Relaxed point defects in Sc3Al5O12 (Ia-3d)

Each is one defect in a periodic cell, named by the atoms that it adds and removes. Nearby atoms may have rearranged, and its site needn't be the most stable one. Unless it was free, the lattice is the bulk crystal's, which may come from another functional.

O in place of one Sc atom (Al20O49Sc11, charge -1), loosely relaxed in r2SCAN:
80
Lattice="5.8353 5.8353 -5.8353 5.8353 5.8353 5.8353 5.8353 -5.8353 -5.8353" pbc="T T T"
O 11.154 0.829 -10.074
Al 10.217 0.059 -8.892
O 12.836 2.467 -8.449
O 9.096 1.153 -8.119
Al 11.667 2.933 -7.3
O 8.124 3.205 -6.987
O 7.589 -0.293 -6.467
O 6.53 -4.054 -6.199
O 11.065 1.734 -6.176
O 12.296 4.067 -6.12
Al 8.754 -1.454 -5.862
Sc 8.775 1.458 -5.852
Al 5.842 -5.783 -5.826
Al 5.828 0.005 -5.812
Al 8.754 4.37 -5.843
Sc 14.576 4.386 -5.847
Al 11.662 5.803 -5.794
O 6.464 1.795 -5.503
O 7.572 5.511 -5.358
O 9.939 -0.304 -5.302
O 13.435 6.144 -5.179
O 8.111 -2.547 -4.687
O 13.966 2.621 -4.659
O 9.403 3.243 -4.662
Al 5.75 2.928 -4.413
Sc 11.697 2.931 -4.358
Sc 5.893 -2.955 -4.345
O 6.157 -0.582 -4.051
O 11.961 0.657 -4.01
O 11.34 5.198 -4.042
O 8.411 1.205 -3.555
O 9.215 7.097 -3.647
O 14.908 4.676 -3.545
O 7.001 3.579 -3.257
O 4.708 2.282 -3.208
O 12.797 8.117 -3.208
Sc 4.353 -0.054 -2.924
Al 7.301 0.017 -2.9
Al 2.931 2.924 -2.892
Al 8.868 2.918 -2.871
Al 10.131 5.846 -2.898
Sc 13.098 5.828 -2.892
Al 8.739 8.735 -2.928
Sc 10.212 0.001 -2.832
O 6.82 4.974 -2.763
O 4.64 -2.275 -2.588
O 10.557 2.239 -2.57
O 12.84 3.583 -2.583
O 8.451 -1.125 -2.254
O 2.619 1.18 -2.299
O 9.27 4.548 -2.159
O 5.555 4.987 -1.976
O 6.157 0.614 -1.722
O 11.327 6.478 -1.737
Sc 11.66 8.752 -1.468
Sc 5.788 2.732 -1.368
Al 11.678 2.959 -1.437
O 8.06 2.552 -1.199
O 3.598 3.248 -1.156
O 9.39 8.429 -1.15
O 9.894 0.354 -0.687
O 4.101 -0.341 -0.619
O 7.577 6.128 -0.44
O 11.089 4.076 -0.248
Sc 8.734 4.399 -0.086
Al 8.737 1.472 0.007
Al 8.747 7.294 0.02
Sc 2.851 1.406 0.128
Al 5.891 5.858 0.117
O 5.248 1.729 0.339
O 6.393 4.059 0.297
O 10.982 9.962 0.348
O 9.931 6.18 0.662
O 9.258 2.675 1.136
Al 5.804 2.922 1.485
O 8.397 4.692 2.34
O 4.667 3.618 2.606
Al 8.733 2.933 2.907
Al 7.286 5.863 2.971
O 6.124 5.191 4.089

O in place of one Sc atom (Al20O49Sc11, charge -3), loosely relaxed in r2SCAN:
80
Lattice="5.8353 5.8353 -5.8353 5.8353 5.8353 5.8353 5.8353 -5.8353 -5.8353" pbc="T T T"
O 11.184 0.833 -10.077
Al 10.286 0.028 -8.862
O 12.845 2.48 -8.456
O 9.048 1.189 -8.287
Al 11.68 2.941 -7.289
O 10.803 -0.355 -7.229
O 8.159 3.194 -6.975
O 7.682 -0.281 -6.487
O 6.536 -4.072 -6.22
O 11.024 1.841 -6.08
O 12.34 4.091 -6.136
Al 8.868 -1.431 -5.878
Sc 8.757 1.474 -5.764
Al 8.769 4.382 -5.841
Sc 14.612 4.381 -5.83
Al 11.688 5.83 -5.825
Al 11.694 0.068 -5.692
O 6.449 1.748 -5.584
O 7.601 5.531 -5.371
O 13.463 6.157 -5.174
O 9.917 -0.296 -5.035
O 8.147 -2.538 -4.717
O 13.985 2.622 -4.677
O 9.42 3.28 -4.648
Sc 5.893 -2.957 -4.366
Al 5.819 2.88 -4.402
Sc 11.664 2.987 -4.356
O 6.179 -0.573 -4.085
O 11.338 5.193 -4.077
O 11.999 0.691 -3.988
O 9.235 7.099 -3.67
O 8.506 1.132 -3.551
O 14.94 4.667 -3.571
O 4.658 2.189 -3.295
O 7.076 3.183 -3.319
O 12.801 8.166 -3.234
Sc 4.376 -0.019 -2.94
Al 7.338 -0.007 -2.927
Sc 10.217 -0.008 -2.881
Al 2.957 2.916 -2.912
Al 8.791 2.93 -2.891
Al 10.132 5.832 -2.924
Sc 13.159 5.862 -2.92
O 4.666 -2.273 -2.592
O 10.542 2.288 -2.574
O 12.865 3.585 -2.604
O 5.837 4.665 -2.373
O 8.472 -1.15 -2.254
O 2.614 1.174 -2.284
O 9.205 4.587 -2.163
O 6.191 0.578 -1.758
O 11.363 6.436 -1.787
Sc 5.933 2.781 -1.524
Al 11.711 2.947 -1.461
Sc 11.667 8.755 -1.483
O 8.11 2.54 -1.155
O 3.599 3.2 -1.168
O 9.416 8.411 -1.167
O 9.921 0.335 -0.665
O 4.124 -0.345 -0.643
O 7.541 6.184 -0.451
O 11.161 4.073 -0.282
Sc 8.667 4.42 -0.124
Al 0.031 0.03 0.019
Al 8.797 1.473 0.04
Al 11.69 5.82 -0.023
Al 8.759 7.292 0.009
Sc 2.896 1.439 0.078
O 5.287 1.739 0.289
O 6.429 4.099 0.301
O 11.028 9.924 0.34
O 9.926 6.13 0.593
O 9.316 2.728 1.115
Al 5.811 2.927 1.437
O 8.418 4.704 2.352
O 4.682 3.588 2.594
Al 2.919 2.898 2.886
Al 8.752 2.942 2.889
Al 7.297 5.857 2.983
O 6.141 5.164 4.086

O in place of one Sc atom (Al20O49Sc11, charge -5), loosely relaxed in r2SCAN:
80
Lattice="5.8353 5.8353 -5.8353 5.8353 5.8353 5.8353 5.8353 -5.8353 -5.8353" pbc="T T T"
Al 11.667 0.019 -11.585
O 11.141 0.797 -9.97
Al 10.387 -0.178 -8.697
O 12.767 2.537 -8.492
O 8.985 1.233 -8.36
Al 11.683 3.054 -7.279
O 8.203 3.275 -7.03
O 10.285 -0.211 -6.888
O 7.71 -0.275 -6.461
O 6.455 -4.061 -6.15
Sc 8.895 1.475 -6.094
O 11.054 1.932 -6.081
O 12.348 4.154 -6.091
Al 9.037 -1.377 -5.899
Al 5.876 0.08 -5.855
Al 8.77 4.422 -5.83
Sc 14.577 4.394 -5.82
O 6.438 1.861 -5.591
O 7.568 5.518 -5.331
O 13.452 6.231 -5.132
O 10.43 -1.16 -4.774
O 8.158 -2.49 -4.735
O 13.871 2.571 -4.588
O 9.364 3.314 -4.636
Sc 5.826 -2.969 -4.35
Sc 11.676 2.955 -4.345
Al 5.851 3.019 -4.225
O 6.143 -0.393 -4.08
O 8.869 0.751 -4.109
O 11.329 5.233 -4.061
O 11.976 0.67 -4.044
O 14.889 4.648 -3.553
O 9.127 7.106 -3.633
O 4.582 2.102 -3.355
O 7.207 2.328 -3.242
Al 7.383 0.384 -3.091
Al 8.668 -2.896 -2.911
Sc 10.215 -0.219 -2.873
Sc 4.418 0.041 -2.904
Al 2.933 2.892 -2.888
Al 8.889 2.967 -2.89
O 5.796 4.307 -2.86
Sc 13.178 5.838 -2.933
Al 10.135 5.907 -2.922
O 4.643 -2.206 -2.578
O 10.565 2.305 -2.583
O 12.847 3.61 -2.56
O 8.369 -0.965 -2.292
O 2.549 1.183 -2.211
O 9.169 4.634 -2.229
O 11.396 6.498 -1.807
O 6.196 0.61 -1.699
Sc 5.962 2.761 -1.503
Al 11.703 2.968 -1.429
Sc 11.816 8.799 -1.429
O 8.303 2.516 -1.175
O 3.593 3.148 -1.182
O 9.064 8.511 -1.092
O 4.12 -0.297 -0.605
O 9.931 0.299 -0.617
O 7.474 6.179 -0.527
O 11.16 4.135 -0.285
Sc 8.734 4.441 -0.152
Al 5.85 0.072 0.048
Al 8.638 7.3 0.039
Sc 2.88 1.501 0.113
Al 8.852 1.473 0.092
O 6.651 3.999 0.116
Al 5.856 5.765 0.108
O 11.028 9.912 0.324
O 5.222 1.811 0.369
O 9.891 6.175 0.454
O 9.403 2.764 1.112
Al 5.657 3.165 1.432
O 8.457 4.796 2.271
O 6.955 2.573 2.517
Al 8.733 3.009 2.822
O 4.635 3.389 2.94
Al 7.291 5.887 2.946
O 6.183 5.193 4.084

O in place of one Sc atom (Al20O49Sc11, charge +2, atomic moments summing to 2.6 μB), loosely relaxed in r2SCAN:
80
Lattice="5.8353 5.8353 -5.8353 5.8353 5.8353 5.8353 5.8353 -5.8353 -5.8353" pbc="T T T"
O 11.133 0.867 -10.057
Al 10.196 0.038 -8.826
Al 8.769 2.897 -8.712
O 12.849 2.397 -8.472
O 9.111 1.141 -8.057
Al 11.676 2.898 -7.297
O 8.127 3.232 -6.981
O 7.576 -0.305 -6.458
O 6.502 -4.028 -6.183
O 11.061 1.723 -6.164
O 12.295 4.058 -6.139
Al 8.76 -1.443 -5.85
Sc 8.763 1.472 -5.833
Al 8.747 4.384 -5.821
Sc 14.568 4.373 -5.834
Al 11.65 5.785 -5.798
O 6.466 1.796 -5.496
O 7.551 5.556 -5.326
O 9.934 -0.305 -5.248
O 13.417 6.139 -5.197
O 8.127 -2.568 -4.687
O 13.965 2.617 -4.66
O 9.375 3.263 -4.636
Sc 5.956 -2.839 -4.351
Al 5.733 2.924 -4.417
Sc 11.705 2.935 -4.371
O 6.165 -0.629 -4.077
O 11.966 0.666 -3.995
O 11.335 5.178 -4.04
O 9.177 7.069 -3.655
O 8.398 1.199 -3.538
O 14.919 4.683 -3.549
O 7.002 3.598 -3.257
O 4.708 2.276 -3.195
O 12.848 8.113 -3.223
Al 8.732 -2.872 -2.897
Sc 4.368 -0.047 -2.918
Al 7.286 0.011 -2.902
Sc 10.207 0.007 -2.873
Al 2.929 2.925 -2.915
Al 8.834 2.88 -2.882
O 6.826 4.993 -2.869
Al 10.209 5.844 -2.892
Sc 13.125 5.827 -2.894
O 4.677 -2.268 -2.591
O 10.527 2.29 -2.577
O 12.85 3.581 -2.587
O 8.439 -1.126 -2.264
O 2.61 1.159 -2.288
O 9.206 4.61 -2.133
O 5.637 4.996 -2.016
O 11.339 6.511 -1.75
O 6.149 0.624 -1.721
Al 11.68 2.959 -1.461
Sc 11.686 8.758 -1.456
Sc 5.766 2.723 -1.354
O 8.07 2.603 -1.156
O 3.593 3.258 -1.166
O 9.38 8.428 -1.158
O 9.907 0.35 -0.695
O 4.075 -0.324 -0.629
O 10.995 4.125 -0.352
O 7.582 6.115 -0.427
Al 11.655 0.043 -0.061
Sc 2.834 1.447 -0.045
Al 8.726 1.442 -0.022
Sc 8.666 4.425 0.046
Al 11.657 5.876 0.01
Al 8.754 7.3 0.02
Al 5.882 5.873 0.144
O 6.389 4.063 0.307
O 5.183 1.712 0.394
O 10.995 9.982 0.355
O 9.928 6.181 0.677
O 9.409 2.502 1.201
Al 5.834 2.911 1.494
O 8.414 4.64 2.273
O 4.661 3.546 2.612
Al 7.303 5.827 2.94
O 6.149 5.168 4.072

O in place of one Sc atom (Al20O49Sc11, charge -2, atomic moments summing to 0.9 μB), loosely relaxed in r2SCAN:
80
Lattice="5.8353 5.8353 -5.8353 5.8353 5.8353 5.8353 5.8353 -5.8353 -5.8353" pbc="T T T"
O 11.165 0.835 -10.109
Al 10.213 0.1 -8.915
O 12.843 2.467 -8.449
O 9.04 1.183 -8.177
O 11.298 -0.093 -7.511
Al 11.681 2.937 -7.288
O 8.137 3.216 -6.979
O 7.626 -0.301 -6.479
O 6.545 -4.065 -6.216
O 11.048 1.814 -6.094
O 12.334 4.081 -6.128
Al 8.795 -1.449 -5.861
Al 5.847 -0.011 -5.841
Sc 8.77 1.472 -5.822
Al 8.764 4.378 -5.831
Sc 14.6 4.378 -5.838
Al 11.681 5.806 -5.806
O 6.458 1.757 -5.566
O 7.594 5.526 -5.35
O 9.941 -0.296 -5.22
O 13.457 6.149 -5.171
O 8.118 -2.548 -4.7
O 13.999 2.631 -4.659
O 9.431 3.261 -4.658
Sc 5.897 -2.958 -4.355
Al 5.812 2.891 -4.408
Sc 11.665 2.969 -4.356
O 6.18 -0.599 -4.075
O 11.333 5.191 -4.057
O 11.977 0.668 -3.982
O 9.236 7.107 -3.674
O 8.489 1.126 -3.58
O 14.912 4.693 -3.544
O 4.686 2.225 -3.255
O 7.089 3.245 -3.317
O 12.789 8.162 -3.229
Sc 4.375 -0.036 -2.938
Al 7.334 -0.018 -2.928
Sc 10.218 -0.011 -2.863
Al 2.959 2.93 -2.895
Al 8.821 2.932 -2.89
Al 10.113 5.837 -2.916
Sc 13.112 5.838 -2.903
Al 8.75 8.725 -2.939
O 4.658 -2.28 -2.586
O 10.543 2.28 -2.572
O 12.853 3.584 -2.593
O 5.682 4.571 -2.412
O 8.467 -1.154 -2.252
O 2.624 1.181 -2.28
O 9.186 4.587 -2.168
O 11.338 6.441 -1.772
O 6.194 0.568 -1.747
Sc 5.933 2.685 -1.466
Al 11.699 2.947 -1.45
Sc 11.663 8.753 -1.474
O 8.11 2.527 -1.167
O 3.616 3.255 -1.165
O 9.42 8.414 -1.164
O 9.913 0.332 -0.69
O 4.116 -0.344 -0.632
O 7.607 6.151 -0.376
O 11.101 4.07 -0.28
Sc 8.73 4.405 -0.103
Al 0.029 0.029 0.008
Al 8.786 1.46 0.032
Al 8.792 7.303 0.036
Sc 2.881 1.421 0.088
Al 5.898 5.896 0.146
O 6.391 4.078 0.239
O 5.287 1.724 0.304
O 11.014 9.931 0.345
O 9.957 6.154 0.643
O 9.287 2.691 1.141
Al 5.808 2.937 1.437
O 8.414 4.704 2.344
O 4.672 3.617 2.576
Al 8.734 2.947 2.905
Al 7.3 5.863 2.985
O 6.142 5.17 4.09

O in place of one Sc atom (Al20O49Sc11, charge -4, atomic moments summing to 0.9 μB), loosely relaxed in r2SCAN:
80
Lattice="5.8353 5.8353 -5.8353 5.8353 5.8353 5.8353 5.8353 -5.8353 -5.8353" pbc="T T T"
Al 11.674 0.025 -11.552
O 11.151 0.793 -9.938
Al 10.389 -0.184 -8.663
O 12.789 2.535 -8.457
O 9.034 1.217 -8.307
Al 11.681 3.053 -7.275
O 8.182 3.268 -7.021
O 10.263 -0.253 -6.764
O 7.659 -0.272 -6.507
O 6.453 -4.068 -6.15
Sc 8.89 1.475 -6.089
O 11.08 1.909 -6.086
O 12.35 4.149 -6.09
Al 8.934 -1.389 -5.883
Al 8.771 4.417 -5.831
Sc 14.593 4.412 -5.805
O 6.4 1.868 -5.589
O 7.572 5.512 -5.319
O 13.468 6.217 -5.137
O 8.08 -2.479 -4.717
O 13.909 2.598 -4.636
O 9.376 3.296 -4.638
Sc 11.675 2.992 -4.358
Sc 5.834 -2.963 -4.337
O 8.851 0.641 -4.189
Al 5.853 3.024 -4.21
O 6.14 -0.422 -4.095
O 11.331 5.242 -4.069
O 11.956 0.635 -4.05
O 9.163 7.153 -3.666
O 14.88 4.654 -3.509
O 4.597 2.115 -3.317
O 7.236 2.31 -3.265
O 12.788 8.343 -3.29
Al 7.378 0.358 -3.113
Al 8.654 -2.868 -2.938
Sc 4.409 0.038 -2.918
Al 2.921 2.885 -2.89
Al 8.873 3.011 -2.877
Al 10.13 5.926 -2.943
Sc 13.173 5.855 -2.92
Sc 10.208 -0.077 -2.799
O 5.805 4.314 -2.818
O 4.645 -2.208 -2.569
O 10.517 2.25 -2.579
O 12.804 3.569 -2.597
O 8.391 -0.949 -2.267
O 2.537 1.17 -2.243
O 9.177 4.654 -2.236
O 11.364 6.522 -1.809
O 6.202 0.59 -1.723
Sc 5.985 2.742 -1.512
Al 11.675 2.942 -1.436
Sc 11.757 8.791 -1.403
O 8.277 2.548 -1.16
O 3.515 3.142 -1.161
O 9.243 8.525 -1.139
O 4.116 -0.294 -0.607
O 9.941 0.325 -0.611
O 7.532 6.225 -0.564
O 11.129 4.124 -0.304
Sc 8.761 4.456 -0.132
Al 5.858 0.062 0.028
Al 11.693 5.909 -0.029
Al 8.707 7.334 0
Sc 2.857 1.493 0.091
Al 8.842 1.487 0.091
O 6.662 4.059 0.132
Al 5.935 5.842 0.081
O 5.274 1.808 0.323
O 11.021 9.935 0.358
O 9.898 6.176 0.494
O 9.398 2.754 1.129
O 4.56 4.549 1.058
Al 5.744 3.116 1.388
O 8.443 4.764 2.276
Al 8.743 2.995 2.845
O 4.614 3.495 2.809
Al 7.282 5.856 2.945
O 6.164 5.18 4.091

O in place of one Al atom (Al19O49Sc12, charge +1), loosely relaxed in r2SCAN:
80
Lattice="5.8353 5.8353 -5.8353 5.8353 5.8353 5.8353 5.8353 -5.8353 -5.8353" pbc="T T T"
Al 11.696 0.036 -11.633
O 11.372 0.686 -9.894
Al 10.25 0.006 -8.749
Al 8.76 2.918 -8.745
O 12.913 2.292 -8.407
O 9.076 1.142 -8.102
Al 11.702 2.914 -7.283
O 8.123 3.253 -6.965
O 7.521 -0.34 -6.501
O 6.49 -4.051 -6.178
O 11.028 1.741 -6.173
O 12.252 4.096 -6.096
Sc 8.767 1.458 -5.859
Al 8.724 -1.472 -5.839
Al 8.773 4.393 -5.792
Sc 14.614 4.386 -5.803
Al 5.816 -0.078 -5.739
O 6.357 1.714 -5.653
O 9.889 -0.322 -5.239
O 7.636 5.569 -5.157
O 13.416 6.142 -5.194
O 13.957 2.601 -4.689
O 9.426 3.241 -4.655
O 8.207 -2.675 -4.647
Sc 5.84 -2.972 -4.362
Sc 11.635 2.841 -4.376
Al 5.803 2.862 -4.426
O 6.181 -0.678 -4.055
O 11.964 0.639 -4.07
O 11.399 5.293 -4.093
O 8.42 1.147 -3.61
O 14.926 4.696 -3.57
O 9.237 6.957 -3.465
O 4.656 2.259 -3.261
O 6.977 3.477 -3.307
O 12.823 8.103 -3.212
Sc 13.194 5.817 -2.96
Al 8.802 -2.84 -2.855
Sc 4.366 -0.024 -2.924
Al 7.299 0.009 -2.91
Sc 10.205 0.037 -2.897
Al 8.722 2.887 -2.914
Al 14.581 2.922 -2.946
O 10.334 5.947 -2.89
Sc 7.375 5.761 -2.844
O 4.698 -2.313 -2.596
O 10.488 2.256 -2.581
O 12.802 3.579 -2.647
O 2.585 1.171 -2.294
O 8.441 -1.125 -2.24
O 8.834 4.557 -2.108
O 11.182 6.504 -1.974
O 6.135 0.634 -1.785
O 5.548 5.162 -1.774
Sc 5.853 2.926 -1.49
Al 11.655 2.944 -1.476
Sc 11.702 8.924 -1.472
O 8.041 2.487 -1.17
O 3.514 3.261 -1.201
O 9.442 8.468 -1.136
O 4.069 -0.31 -0.665
O 9.931 0.322 -0.61
O 7.57 6.197 -0.603
O 11.021 4.076 -0.316
Al 5.819 0.056 -0.064
Sc 2.925 1.462 -0.128
Al 8.753 1.445 0.014
Sc 8.719 4.366 -0.033
Al 5.829 5.82 -0.006
Al 8.776 7.298 -0.01
O 5.177 1.781 0.293
O 6.48 4.074 0.324
O 11.064 9.948 0.339
O 9.911 6.131 0.635
O 9.374 2.594 1.165
Al 5.836 2.909 1.457
O 8.43 4.67 2.313
O 4.706 3.61 2.606
Al 7.291 5.84 2.908
O 6.175 5.224 4.101

O in place of one Al atom (Al19O49Sc12, charge +3), loosely relaxed in r2SCAN:
80
Lattice="5.8353 5.8353 -5.8353 5.8353 5.8353 5.8353 5.8353 -5.8353 -5.8353" pbc="T T T"
O 11.374 0.699 -9.875
Al 10.213 0.009 -8.76
Al 8.763 2.922 -8.698
O 12.94 2.289 -8.415
O 9.074 1.154 -8.094
Al 11.717 2.939 -7.291
O 8.132 3.264 -6.944
O 7.564 -0.327 -6.48
O 6.448 -4.019 -6.192
O 11.098 1.703 -6.219
O 12.186 4.129 -6.057
Sc 8.788 1.442 -5.933
Al 8.745 -1.467 -5.818
Al 5.824 -0.043 -5.773
Al 8.772 4.432 -5.805
Sc 14.612 4.412 -5.811
O 6.371 1.734 -5.655
O 9.957 -0.351 -5.24
O 7.635 5.63 -5.172
O 13.322 6.186 -5.166
O 13.951 2.603 -4.725
O 9.515 3.306 -4.689
O 8.235 -2.703 -4.649
Sc 5.869 -2.91 -4.385
Sc 11.727 2.752 -4.417
Al 5.857 2.918 -4.438
O 6.172 -0.683 -4.072
O 12.061 0.605 -4.14
O 11.231 5.463 -3.9
O 8.403 1.104 -3.743
O 14.89 4.725 -3.601
O 7.104 3.577 -3.384
O 4.695 2.346 -3.261
O 9.29 6.723 -3.316
O 12.825 8.123 -3.194
Al 8.778 2.751 -3.146
Sc 10.24 -0.021 -2.998
Al 14.564 2.969 -2.977
Al 8.795 -2.801 -2.854
Sc 4.391 0.032 -2.899
Al 7.297 0.011 -2.947
Sc 7.225 5.823 -2.95
Sc 13.168 5.857 -2.899
O 10.295 5.832 -2.844
O 10.516 2.161 -2.668
O 12.76 3.604 -2.678
O 4.712 -2.315 -2.612
O 8.445 -1.094 -2.258
O 2.591 1.228 -2.31
O 6.161 0.671 -1.801
O 5.546 5.15 -1.81
O 11.235 6.515 -1.799
Sc 5.731 2.971 -1.499
Al 11.599 2.955 -1.508
O 8.731 3.621 -1.523
Sc 11.679 8.917 -1.474
O 7.923 2.361 -1.298
O 3.512 3.308 -1.232
O 9.447 8.508 -1.153
O 4.058 -0.264 -0.689
O 7.696 6.119 -0.739
O 9.89 0.352 -0.559
O 11.012 4.122 -0.332
Sc 2.881 1.5 -0.196
Al 5.789 0.092 -0.088
Al 8.79 7.32 -0.059
Al 11.662 0.066 0.007
Al 5.89 5.793 -0.047
Al 8.715 1.444 0.072
O 5.136 1.819 0.266
O 6.549 4.059 0.32
Sc 8.767 4.502 0.321
O 11.07 9.982 0.336
O 9.909 6.201 0.722
O 9.325 2.627 1.168
Al 5.853 2.905 1.447
O 8.454 4.691 2.402
O 4.697 3.586 2.584
Al 7.3 5.874 2.943
O 6.138 5.255 4.08

O in place of one Al atom (Al19O49Sc12, charge -1), loosely relaxed in r2SCAN:
80
Lattice="5.8353 5.8353 -5.8353 5.8353 5.8353 5.8353 5.8353 -5.8353 -5.8353" pbc="T T T"
O 11.303 0.605 -9.915
Al 10.134 -0.006 -8.755
Al 14.588 2.954 -8.702
O 12.813 2.262 -8.458
O 9.047 1.155 -8.065
Al 11.661 2.892 -7.308
O 8.094 3.237 -7.004
O 7.597 -0.371 -6.385
O 12.394 4.085 -6.304
O 6.439 -4.058 -6.127
O 11.052 1.757 -6.144
Al 8.776 -1.488 -5.797
Al 5.849 0.028 -5.824
Al 11.659 -0.005 -5.817
Sc 8.737 1.442 -5.841
Al 8.748 4.367 -5.838
Sc 14.562 4.413 -5.817
Al 11.715 5.806 -5.844
O 6.54 1.752 -5.389
O 13.457 6.232 -5.342
O 9.916 -0.328 -5.169
O 7.565 5.499 -5.24
O 8.169 -2.662 -4.652
O 13.924 2.581 -4.665
O 9.367 3.217 -4.7
Sc 5.815 -2.924 -4.369
Al 5.823 2.945 -4.363
Sc 11.724 3 -4.368
O 11.648 5.004 -4.179
O 12.008 0.595 -4.081
O 6.148 -0.668 -4.049
O 14.877 4.667 -3.595
O 8.886 6.939 -3.58
O 8.449 1.171 -3.513
O 9.734 5.72 -3.377
O 12.851 8.123 -3.285
O 4.656 2.3 -3.236
O 6.974 3.578 -3.207
Al 8.773 2.925 -2.977
Sc 4.39 0.006 -2.896
Al 7.297 0.013 -2.917
Sc 10.241 0.008 -2.915
Al 14.578 2.93 -2.915
Sc 7.181 5.82 -2.917
Sc 12.929 5.831 -2.867
Al 14.574 8.722 -2.905
O 4.654 -2.305 -2.593
O 10.524 2.321 -2.621
O 12.871 3.51 -2.507
O 9.044 4.81 -2.428
O 8.454 -1.139 -2.315
O 2.612 1.144 -2.262
O 6.155 0.695 -1.777
O 5.458 5.211 -1.75
O 11.499 6.611 -1.658
Sc 11.667 8.619 -1.463
Sc 5.794 2.927 -1.448
Al 11.643 2.942 -1.441
O 8.242 2.757 -1.185
O 3.583 3.237 -1.151
O 9.337 8.438 -1.153
O 4.1 -0.359 -0.653
O 9.935 0.349 -0.675
O 7.589 6.114 -0.629
O 10.985 4.107 -0.311
Al 8.797 1.519 -0.065
Sc 2.908 1.429 -0.034
Al 8.73 7.292 -0.008
Sc 8.789 4.415 0.109
O 5.148 1.703 0.344
O 6.422 4.04 0.313
O 11.016 9.898 0.305
O 9.915 6.194 0.672
O 9.414 2.588 1.173
Al 5.806 2.872 1.461
O 8.443 4.67 2.271
O 4.667 3.503 2.612
Al 7.301 5.828 2.922
O 6.155 5.231 4.069
Al 5.822 5.818 5.812

O in place of one Al atom (Al19O49Sc12, charge -3), loosely relaxed in r2SCAN:
80
Lattice="5.8353 5.8353 -5.8353 5.8353 5.8353 5.8353 5.8353 -5.8353 -5.8353" pbc="T T T"
O 11.331 0.619 -9.946
Al 10.232 -0.019 -8.753
O 12.779 2.279 -8.433
O 9.097 1.148 -8.134
Al 11.643 2.893 -7.297
O 8.134 3.192 -7.004
O 7.621 -0.316 -6.344
O 12.349 4.073 -6.257
O 6.453 -4.108 -6.169
O 11.017 1.761 -6.139
Sc 8.737 1.433 -5.864
Sc 14.576 4.36 -5.878
Al 8.776 -1.47 -5.821
Al 8.751 4.337 -5.843
Al 11.658 5.794 -5.827
Al 5.87 -0.027 -5.744
O 6.473 1.756 -5.453
O 7.544 5.422 -5.266
O 9.927 -0.319 -5.204
O 13.441 6.157 -5.226
O 8.004 -2.505 -4.68
O 13.936 2.592 -4.656
O 9.367 3.221 -4.666
Sc 5.83 -2.991 -4.367
Al 5.799 2.926 -4.375
Sc 11.635 3.02 -4.36
O 11.498 5.013 -4.162
O 11.981 0.583 -4.074
O 6.102 -0.609 -4.013
O 8.809 7.065 -3.775
O 8.438 1.156 -3.551
O 14.924 4.649 -3.559
O 12.891 8.19 -3.304
O 4.654 2.266 -3.233
O 6.971 3.521 -3.247
Sc 13.062 5.734 -3.095
Al 8.691 -2.925 -2.957
Sc 10.208 -0.034 -2.951
Sc 4.351 -0.015 -2.875
Al 7.28 0.026 -2.901
Al 2.914 2.893 -2.9
Al 8.745 2.931 -2.906
Sc 7.502 5.805 -2.934
O 4.658 -2.302 -2.599
O 10.505 2.291 -2.576
O 12.867 3.531 -2.543
O 10.754 7.076 -2.481
O 8.414 -1.138 -2.302
O 2.582 1.142 -2.301
O 8.959 4.614 -2.158
O 6.137 0.644 -1.742
O 5.505 5.17 -1.745
O 11.759 6.398 -1.694
Sc 11.661 8.638 -1.52
Sc 5.841 2.916 -1.438
Al 11.668 2.928 -1.447
O 8.069 2.517 -1.168
O 9.237 8.5 -1.163
O 3.559 3.216 -1.133
O 4.076 -0.374 -0.657
O 9.91 0.308 -0.657
O 7.562 6.166 -0.597
O 11.074 4.075 -0.283
Sc 8.791 4.399 -0.157
Al 8.769 1.451 -0.003
Al 5.831 5.816 0.003
Al 8.725 7.309 -0.011
Al 11.653 11.626 -0.016
Sc 2.89 1.419 0.098
O 5.183 1.706 0.316
O 6.428 4.033 0.319
O 10.972 9.883 0.307
O 9.936 6.195 0.55
O 9.424 2.594 1.128
Al 5.78 2.851 1.478
O 8.47 4.686 2.298
O 4.602 3.614 2.526
Al 8.762 2.905 2.891
Al 7.288 5.804 2.912
O 6.141 5.165 4.061
